Relaxed structures: Pm-3m TiRu(110) on I4/mmm TaNi2(112)

3 cells of TiRu(110) on 2 of TaNi2(112), with [1-10] along [1-10]; the film is strained by +2.3% and −2.3% in the plane and −0.5% along its normal. The learned potential PET-MAD placed the film on the substrate, for up to three pairs of terminations. DFT then relaxed up to 6 Å on each side of the interface, with the rest of the substrate held and the rest of the film rigid, and the same atoms of each slab alone.

The interface (24 Ni, 18 Ru, 12 Ta and 18 Ti atoms), relaxed in r2SCAN+rVV10:
72
Lattice="4.4333 0 0 0 8.9776 0 0 0 36" pbc="T T F"
Ta 4.43 2.094 6.558
Ta 4.43 6.582 6.558
Ni 2.213 3.115 7.093
Ni 2.213 7.604 7.093
Ni 4.43 4.336 7.633
Ni 4.43 8.825 7.633
Ta 2.212 0.96 8.297
Ta 2.212 5.449 8.297
Ni 4.422 2.11 8.969
Ni 4.422 6.599 8.969
Ni 2.206 3.237 9.632
Ni 2.206 7.726 9.632
Ta 4.43 4.371 10.272
Ta 4.43 8.86 10.272
Ni 2.218 1.016 10.873
Ni 2.218 5.504 10.873
Ni 0.003 2.148 11.547
Ni 0.003 6.637 11.547
Ta 2.217 3.28 12.182
Ta 2.234 7.756 12.186
Ni 4.375 4.432 12.805
Ni 0.098 8.921 12.808
Ni 2.339 1.047 13.481
Ni 2.142 5.532 13.528
Ta 0.102 2.213 14.126
Ta 4.383 6.712 14.134
Ni 2.446 3.337 14.66
Ni 2.067 7.802 14.684
Ni 0.308 4.529 15.246
Ni 4.3 0.047 15.31
Ta 1.983 1 16.103
Ta 2.689 5.419 16.244
Ni 3.78 2.522 16.672
Ni 0.631 6.728 16.654
Ni 1.487 3.337 16.854
Ni 2.95 7.907 16.864
Ti 0.677 5.124 18.63
Ti 0.695 8.198 18.577
Ru 2.909 0.721 18.722
Ti 0.712 2.147 18.779
Ru 2.97 3.675 18.823
Ru 2.9 6.596 18.805
Ti 2.944 8.15 20.829
Ru 0.738 0.66 20.875
Ti 2.951 2.179 20.887
Ru 0.735 3.668 20.907
Ti 2.936 5.159 20.873
Ru 0.717 6.657 20.853
Ru 2.953 0.669 23.025
Ti 0.735 2.168 23.029
Ru 2.954 3.667 23.042
Ti 0.732 5.17 23.023
Ru 2.947 6.664 23.029
Ti 0.732 8.152 23.005
Ru 0.736 0.674 25.154
Ti 2.951 2.171 25.184
Ru 0.736 3.667 25.154
Ti 2.951 5.163 25.184
Ru 0.736 6.659 25.154
Ti 2.951 8.156 25.184
Ru 2.953 0.674 27.319
Ru 2.953 3.666 27.319
Ru 2.953 6.659 27.319
Ti 0.735 2.171 27.385
Ti 0.735 5.163 27.385
Ti 0.735 8.156 27.385
Ru 0.735 0.672 29.325
Ru 0.735 3.665 29.325
Ru 0.735 6.657 29.325
Ti 2.954 2.171 29.496
Ti 2.954 5.163 29.496
Ti 2.954 8.156 29.496

The strained slab of Pm-3m TiRu(110) alone (18 Ru and 18 Ti atoms), relaxed in r2SCAN+rVV10:
36
Lattice="4.4333 0 0 0 8.9776 0 0 0 24" pbc="T T F"
Ti 0.784 2.185 6.604
Ti 0.784 5.178 6.604
Ti 0.784 8.17 6.604
Ru 3 0.689 6.753
Ru 3 3.681 6.753
Ru 3 6.674 6.753
Ti 3 2.185 8.736
Ti 3 5.178 8.736
Ti 3 8.17 8.736
Ru 0.784 0.689 8.77
Ru 0.784 3.681 8.77
Ru 0.784 6.674 8.77
Ru 3 0.689 10.927
Ti 0.783 2.185 10.912
Ru 3 3.682 10.927
Ti 0.783 5.178 10.912
Ru 3 6.674 10.927
Ti 0.783 8.171 10.912
Ru 0.784 0.689 13.044
Ru 0.784 3.682 13.044
Ru 0.784 6.674 13.044
Ti 2.999 2.186 13.075
Ti 2.999 5.178 13.075
Ti 2.999 8.171 13.075
Ru 3.001 0.688 15.209
Ru 3.001 3.681 15.209
Ru 3.001 6.674 15.209
Ti 0.783 2.186 15.275
Ti 0.783 5.178 15.275
Ti 0.783 8.171 15.275
Ru 0.783 0.687 17.215
Ru 0.783 3.679 17.215
Ru 0.783 6.672 17.215
Ti 3.002 2.186 17.386
Ti 3.002 5.178 17.386
Ti 3.002 8.171 17.386

The interface (24 Ni, 18 Ru, 12 Ta and 18 Ti atoms), relaxed in r2SCAN+rVV10:
72
Lattice="4.4333 0 0 0 8.9776 0 0 0 38.4" pbc="T T F"
Ni 4.424 4.209 7.649
Ni 4.424 8.698 7.649
Ta 2.209 1.017 8.074
Ta 2.209 5.506 8.074
Ni 4.427 2.038 8.777
Ni 4.427 6.527 8.777
Ni 2.211 3.302 9.17
Ni 2.211 7.791 9.17
Ta 4.429 4.335 9.996
Ta 4.429 8.824 9.996
Ni 2.212 1.068 10.51
Ni 2.212 5.557 10.51
Ni 4.431 2.11 11.319
Ni 4.431 6.599 11.319
Ta 2.216 3.286 11.881
Ta 2.216 7.775 11.881
Ni 4.432 4.385 12.565
Ni 4.432 8.874 12.565
Ni 2.216 1.099 13.089
Ni 2.216 5.573 13.091
Ta 4.433 2.17 13.873
Ta 4.433 6.649 13.866
Ni 2.216 7.862 14.331
Ni 2.217 3.372 14.378
Ni 0 4.345 15.249
Ni 4.433 8.908 15.169
Ta 2.216 1.187 15.699
Ta 2.217 5.562 15.68
Ni 0.001 6.614 16.493
Ni 0 2.132 16.643
Ni 2.22 7.967 16.741
Ni 2.216 3.467 17.004
Ta 0.003 8.763 17.724
Ta 0 4.479 17.881
Ni 2.22 1.06 18.13
Ni 2.216 6.066 18.063
Ru 0.001 6.722 19.822
Ti 2.219 8.223 19.841
Ru 0.002 0.838 20.042
Ti 2.218 2.39 19.964
Ti 2.218 5.167 20.078
Ru 0.002 3.764 20.262
Ti 0.002 8.248 22.029
Ru 2.219 0.763 22.122
Ru 2.218 6.757 22.103
Ti 0.002 2.235 22.22
Ti 0.002 5.277 22.205
Ru 2.218 3.751 22.262
Ru 0.002 0.747 24.307
Ti 2.218 2.252 24.335
Ti 2.218 5.263 24.327
Ru 0.002 6.764 24.298
Ti 2.218 8.251 24.275
Ru 0.002 3.759 24.354
Ru 2.219 0.763 26.445
Ru 2.219 3.756 26.445
Ru 2.219 6.748 26.445
Ti 0.001 2.26 26.476
Ti 0.001 5.253 26.476
Ti 0.001 8.245 26.476
Ru 0.002 0.763 28.611
Ru 0.002 3.755 28.611
Ru 0.002 6.748 28.611
Ti 2.218 2.26 28.677
Ti 2.218 5.253 28.677
Ti 2.218 8.245 28.677
Ru 2.218 0.761 30.617
Ru 2.218 3.754 30.617
Ru 2.218 6.746 30.617
Ti 0.004 2.26 30.788
Ti 0.004 5.253 30.788
Ti 0.004 8.245 30.788

The interface (24 Ni, 18 Ru, 12 Ta and 18 Ti atoms), relaxed in r2SCAN+rVV10:
72
Lattice="4.4333 0 0 0 8.9776 0 0 0 38.4" pbc="T T F"
Ni 2.2 3.184 7.584
Ni 2.2 7.673 7.584
Ni 4.425 4.34 7.981
Ni 4.425 8.829 7.981
Ta 2.213 0.967 8.632
Ta 2.213 5.456 8.632
Ni 0 2.174 8.993
Ni 0 6.663 8.993
Ni 2.218 3.153 9.984
Ni 2.218 7.641 9.984
Ta 4.432 4.381 10.426
Ta 4.432 8.87 10.426
Ni 2.212 0.949 11.164
Ni 2.212 5.438 11.164
Ni 4.43 2.163 11.667
Ni 4.43 6.652 11.667
Ta 2.216 3.261 12.427
Ta 2.216 7.75 12.427
Ni 4.432 8.932 12.946
Ni 0 4.441 12.954
Ni 2.217 5.503 13.744
Ni 2.216 0.963 13.806
Ta 4.432 2.182 14.29
Ta 0 6.691 14.275
Ni 2.215 3.251 14.976
Ni 2.217 7.745 15.142
Ni 4.431 4.466 15.469
Ni 0.001 8.972 15.473
Ta 2.218 1.04 16.336
Ta 2.216 5.537 16.261
Ni 4.433 6.706 16.847
Ni 0.002 2.223 16.91
Ni 2.219 3.378 17.418
Ni 2.216 7.534 17.912
Ta 0.002 4.49 18.038
Ta 0.001 8.917 18.014
Ti 2.217 2.773 19.777
Ti 2.218 5.681 19.881
Ru 0.001 7.172 19.952
Ti 2.217 8.774 20.049
Ru 0.001 1.286 20.121
Ru 0.001 4.196 20.358
Ru 2.217 7.207 22.134
Ru 2.217 1.232 22.215
Ru 2.217 4.215 22.248
Ti 0.001 5.74 22.226
Ti 0.001 8.702 22.176
Ti 0.001 2.693 22.273
Ti 2.217 5.704 24.348
Ru 0.001 7.212 24.347
Ti 2.217 8.703 24.34
Ru 0.001 1.209 24.374
Ti 2.217 2.721 24.366
Ru 0.001 4.216 24.391
Ru 2.218 1.22 26.492
Ti 0 2.717 26.523
Ru 2.218 4.213 26.492
Ti 0 5.71 26.523
Ru 2.218 7.206 26.492
Ti 0 8.702 26.523
Ru 0.001 1.22 28.658
Ti 2.217 2.717 28.723
Ru 0.001 4.213 28.658
Ti 2.217 5.709 28.723
Ru 0.001 7.205 28.658
Ti 2.217 8.702 28.723
Ru 2.216 1.218 30.664
Ru 2.216 4.211 30.664
Ru 2.216 7.203 30.664
Ti 0.003 2.717 30.834
Ti 0.003 5.71 30.834
Ti 0.003 8.702 30.834
